Relaxed structures from a DFT study of SiClF adsorbed on Co/Si-terminated CoSi2(110)

They can include metastable forms and reference structures, such as a clean host or a free molecule. Learned potentials proposed many of the starting structures, and made any amorphous part.

A slab (ClCo30FSi61), relaxed in rev-vdW-DF2 with the first 54 atoms held:
93
Lattice="11.3475 0 0 -3.7825 10.6985 0 0 0 25" pbc="T T F"
Co 0 0 6
Si 6.935 0.446 6
Si 9.456 1.337 6
Co 5.043 1.783 6
Si 0.63 2.229 6
Si 3.152 3.12 6
Co -1.261 3.566 6
Si 5.674 4.012 6
Si 8.195 4.904 6
Co 3.783 5.349 6
Si -0.63 5.795 6
Si 1.891 6.687 6
Co -2.522 7.132 6
Si 4.413 7.578 6
Si 6.935 8.47 6
Co 2.522 8.915 6
Si -1.891 9.361 6
Si 0.63 10.253 6
Si 1.261 0.446 7.891
Co 8.195 0.892 7.891
Si 3.783 1.337 7.891
Si 6.304 2.229 7.891
Co 1.891 2.675 7.891
Si 8.826 3.12 7.891
Si 0 4.012 7.891
Co 6.935 4.458 7.891
Si 2.522 4.904 7.891
Si 5.043 5.795 7.891
Co 0.63 6.241 7.891
Si 7.565 6.687 7.891
Si -1.261 7.578 7.891
Co 5.674 8.024 7.891
Si 1.261 8.47 7.891
Si 3.782 9.361 7.891
Co -0.63 9.807 7.891
Si 6.304 10.253 7.891
Co 0 0 9.783
Si 6.935 0.446 9.783
Si 9.456 1.337 9.783
Co 5.043 1.783 9.783
Si 0.63 2.229 9.783
Si 3.152 3.12 9.783
Co -1.261 3.566 9.783
Si 5.674 4.012 9.783
Si 8.195 4.904 9.783
Co 3.783 5.349 9.783
Si -0.63 5.795 9.783
Si 1.891 6.687 9.783
Co -2.522 7.132 9.783
Si 4.413 7.578 9.783
Si 6.935 8.47 9.783
Co 2.522 8.915 9.783
Si -1.891 9.361 9.783
Si 0.63 10.253 9.783
Co 8.209 0.899 11.616
Co 6.937 4.464 11.613
Si 1.243 0.443 11.697
Si 3.794 1.333 11.685
Si 6.307 2.22 11.677
Co 1.888 2.675 11.674
Si 8.833 3.127 11.704
Si -0.015 4.004 11.699
Si 2.542 4.897 11.691
Si 5.04 5.799 11.706
Co 0.648 6.236 11.7
Si 7.574 6.685 11.705
Si -1.268 7.571 11.694
Co 5.666 8.016 11.655
Si 1.263 8.476 11.678
Si 3.778 9.381 11.664
Co -0.646 9.804 11.652
Si 6.314 10.251 11.692
Si 6.983 0.461 13.549
Co 5.065 1.773 13.549
Si 0.593 2.221 13.518
Si 3.195 3.118 13.517
Si 5.755 3.978 13.544
Si -0.684 5.769 13.499
Si 2.018 6.688 13.504
Si 6.918 8.466 13.539
Co 2.524 8.934 13.525
Si -1.911 9.35 13.526
Si 0.656 10.253 13.507
Si 9.402 1.306 13.555
Co 10.073 3.556 13.579
Si 8.14 4.869 13.566
Co 3.859 5.283 13.626
Co 8.821 7.123 13.575
Si 4.481 7.718 13.619
Co 7.557 10.695 13.574
Si 4.582 6.185 15.49
F 5.993 5.948 16.232
Cl 3.372 6.842 17.033

A slab (ClCo30FSi61), relaxed in rev-vdW-DF2 with the first 54 atoms held:
93
Lattice="11.3475 0 0 -3.7825 10.6985 0 0 0 25" pbc="T T F"
Co 0 0 6
Si 6.935 0.446 6
Si 9.456 1.337 6
Co 5.043 1.783 6
Si 0.63 2.229 6
Si 3.152 3.12 6
Co -1.261 3.566 6
Si 5.674 4.012 6
Si 8.195 4.904 6
Co 3.783 5.349 6
Si -0.63 5.795 6
Si 1.891 6.687 6
Co -2.522 7.132 6
Si 4.413 7.578 6
Si 6.935 8.47 6
Co 2.522 8.915 6
Si -1.891 9.361 6
Si 0.63 10.253 6
Si 1.261 0.446 7.891
Co 8.195 0.892 7.891
Si 3.783 1.337 7.891
Si 6.304 2.229 7.891
Co 1.891 2.675 7.891
Si 8.826 3.12 7.891
Si 0 4.012 7.891
Co 6.935 4.458 7.891
Si 2.522 4.904 7.891
Si 5.043 5.795 7.891
Co 0.63 6.241 7.891
Si 7.565 6.687 7.891
Si -1.261 7.578 7.891
Co 5.674 8.024 7.891
Si 1.261 8.47 7.891
Si 3.782 9.361 7.891
Co -0.63 9.807 7.891
Si 6.304 10.253 7.891
Co 0 0 9.783
Si 6.935 0.446 9.783
Si 9.456 1.337 9.783
Co 5.043 1.783 9.783
Si 0.63 2.229 9.783
Si 3.152 3.12 9.783
Co -1.261 3.566 9.783
Si 5.674 4.012 9.783
Si 8.195 4.904 9.783
Co 3.783 5.349 9.783
Si -0.63 5.795 9.783
Si 1.891 6.687 9.783
Co -2.522 7.132 9.783
Si 4.413 7.578 9.783
Si 6.935 8.47 9.783
Co 2.522 8.915 9.783
Si -1.891 9.361 9.783
Si 0.63 10.253 9.783
Co 0.612 6.244 11.618
Co -0.638 9.809 11.616
Si 1.253 0.441 11.705
Co 8.199 0.893 11.672
Si 3.785 1.338 11.707
Si 6.292 2.214 11.692
Co 1.906 2.672 11.653
Si 8.844 3.121 11.696
Si -0.002 4.008 11.69
Co 6.926 4.443 11.697
Si 2.51 4.92 11.662
Si 5.039 5.799 11.676
Si 7.576 6.681 11.693
Si -1.278 7.578 11.706
Co 5.687 8.028 11.654
Si 1.264 8.463 11.677
Si 3.776 9.35 11.687
Si 6.32 10.258 11.699
Si 6.902 0.422 13.515
Si 9.49 1.341 13.522
Si 0.653 2.233 13.543
Si 5.581 3.936 13.508
Si 8.249 4.917 13.505
Co 3.771 5.358 13.52
Si 1.853 6.665 13.542
Si 4.385 7.564 13.508
Si 6.962 8.469 13.518
Si 0.589 10.171 13.546
Co 5.026 1.683 13.627
Si 3.015 3.183 13.615
Co -1.244 3.566 13.571
Si -0.576 5.811 13.552
Co -2.517 7.133 13.578
Co 2.51 8.896 13.552
Si -1.834 9.371 13.562
Co -3.772 10.692 13.579
Si 3.893 1.928 15.491
F 2.943 0.852 16.225
Cl 4.407 3.199 17.039

A slab (ClCo30FSi61), relaxed in rev-vdW-DF2 with the first 54 atoms held:
93
Lattice="11.3475 0 0 -3.7825 10.6985 0 0 0 25" pbc="T T F"
Co 0 0 6
Si 6.935 0.446 6
Si 9.456 1.337 6
Co 5.043 1.783 6
Si 0.63 2.229 6
Si 3.152 3.12 6
Co -1.261 3.566 6
Si 5.674 4.012 6
Si 8.195 4.904 6
Co 3.783 5.349 6
Si -0.63 5.795 6
Si 1.891 6.687 6
Co -2.522 7.132 6
Si 4.413 7.578 6
Si 6.935 8.47 6
Co 2.522 8.915 6
Si -1.891 9.361 6
Si 0.63 10.253 6
Si 1.261 0.446 7.891
Co 8.195 0.892 7.891
Si 3.783 1.337 7.891
Si 6.304 2.229 7.891
Co 1.891 2.675 7.891
Si 8.826 3.12 7.891
Si 0 4.012 7.891
Co 6.935 4.458 7.891
Si 2.522 4.904 7.891
Si 5.043 5.795 7.891
Co 0.63 6.241 7.891
Si 7.565 6.687 7.891
Si -1.261 7.578 7.891
Co 5.674 8.024 7.891
Si 1.261 8.47 7.891
Si 3.782 9.361 7.891
Co -0.63 9.807 7.891
Si 6.304 10.253 7.891
Co 0 0 9.783
Si 6.935 0.446 9.783
Si 9.456 1.337 9.783
Co 5.043 1.783 9.783
Si 0.63 2.229 9.783
Si 3.152 3.12 9.783
Co -1.261 3.566 9.783
Si 5.674 4.012 9.783
Si 8.195 4.904 9.783
Co 3.783 5.349 9.783
Si -0.63 5.795 9.783
Si 1.891 6.687 9.783
Co -2.522 7.132 9.783
Si 4.413 7.578 9.783
Si 6.935 8.47 9.783
Co 2.522 8.915 9.783
Si -1.891 9.361 9.783
Si 0.63 10.253 9.783
Co 8.209 0.893 11.633
Co 6.897 4.456 11.607
Co 0.634 6.243 11.595
Co 5.701 8.023 11.603
Si 1.265 0.455 11.697
Si 3.774 1.335 11.697
Si 6.314 2.227 11.671
Co 1.885 2.688 11.714
Si 8.798 3.139 11.689
Si -0.025 4.029 11.717
Si 2.524 4.922 11.712
Si 5.033 5.814 11.693
Si 7.576 6.666 11.695
Si -1.268 7.543 11.694
Si 1.295 8.455 11.698
Si 3.804 9.351 11.689
Co -0.627 9.785 11.693
Si 6.302 10.249 11.672
Co 5.11 1.768 13.511
Si 0.449 2.23 13.528
Si 3.285 3.216 13.536
Si -1.983 9.268 13.486
Si 0.76 10.241 13.481
Co 7.521 10.656 13.513
Si 6.987 0.406 13.56
Si 9.411 1.391 13.581
Co 9.952 3.712 13.564
Si 5.655 4.07 13.599
Si 7.957 4.85 13.62
Co 3.772 5.521 13.555
Si -0.506 5.854 13.577
Si 1.772 6.665 13.576
Co 8.848 7 13.575
Si 4.614 7.664 13.604
Si 6.95 8.404 13.579
Co 2.604 8.829 13.576
Si 1.828 2.819 15.362
F 1.402 4.053 16.303
Cl 2.337 1.305 16.674

A slab (ClCo30FSi61), relaxed in rev-vdW-DF2 with the first 54 atoms held:
93
Lattice="11.3475 0 0 -3.7825 10.6985 0 0 0 25" pbc="T T F"
Co 0 0 6
Si 6.935 0.446 6
Si 9.456 1.337 6
Co 5.043 1.783 6
Si 0.63 2.229 6
Si 3.152 3.12 6
Co -1.261 3.566 6
Si 5.674 4.012 6
Si 8.195 4.904 6
Co 3.783 5.349 6
Si -0.63 5.795 6
Si 1.891 6.687 6
Co -2.522 7.132 6
Si 4.413 7.578 6
Si 6.935 8.47 6
Co 2.522 8.915 6
Si -1.891 9.361 6
Si 0.63 10.253 6
Si 1.261 0.446 7.891
Co 8.195 0.892 7.891
Si 3.783 1.337 7.891
Si 6.304 2.229 7.891
Co 1.891 2.675 7.891
Si 8.826 3.12 7.891
Si 0 4.012 7.891
Co 6.935 4.458 7.891
Si 2.522 4.904 7.891
Si 5.043 5.795 7.891
Co 0.63 6.241 7.891
Si 7.565 6.687 7.891
Si -1.261 7.578 7.891
Co 5.674 8.024 7.891
Si 1.261 8.47 7.891
Si 3.782 9.361 7.891
Co -0.63 9.807 7.891
Si 6.304 10.253 7.891
Co 0 0 9.783
Si 6.935 0.446 9.783
Si 9.456 1.337 9.783
Co 5.043 1.783 9.783
Si 0.63 2.229 9.783
Si 3.152 3.12 9.783
Co -1.261 3.566 9.783
Si 5.674 4.012 9.783
Si 8.195 4.904 9.783
Co 3.783 5.349 9.783
Si -0.63 5.795 9.783
Si 1.891 6.687 9.783
Co -2.522 7.132 9.783
Si 4.413 7.578 9.783
Si 6.935 8.47 9.783
Co 2.522 8.915 9.783
Si -1.891 9.361 9.783
Si 0.63 10.253 9.783
Co 1.89 2.662 11.637
Co 0.646 6.239 11.622
Co -0.629 9.814 11.624
Si 1.258 0.444 11.688
Co 8.209 0.891 11.665
Si 3.796 1.339 11.703
Si 6.293 2.215 11.699
Si 8.83 3.131 11.671
Si 0.004 4.006 11.679
Co 6.92 4.454 11.652
Si 2.527 4.888 11.694
Si 5.024 5.776 11.699
Si 7.582 6.667 11.671
Si -1.253 7.575 11.68
Co 5.665 8.023 11.711
Si 1.26 8.473 11.694
Si 3.758 9.372 11.702
Si 6.31 10.271 11.704
Si 6.934 0.451 13.542
Co -1.244 3.567 13.527
Si 5.662 4.003 13.523
Si 8.223 4.903 13.515
Si -0.593 5.779 13.53
Co -2.488 7.115 13.544
Si 4.311 7.534 13.477
Si 7.049 8.452 13.459
Si 9.339 1.396 13.624
Co 5.032 1.773 13.581
Si 0.639 2.2 13.557
Si 3.1 3.082 13.558
Co 3.758 5.317 13.576
Si 1.852 6.668 13.557
Co 2.484 8.918 13.569
Si -1.842 9.367 13.563
Si 0.577 10.239 13.557
Co -3.759 10.635 13.609
Si 10.266 0.126 15.48
Cl 5.327 9.407 16.469
F 10.658 1.129 16.677
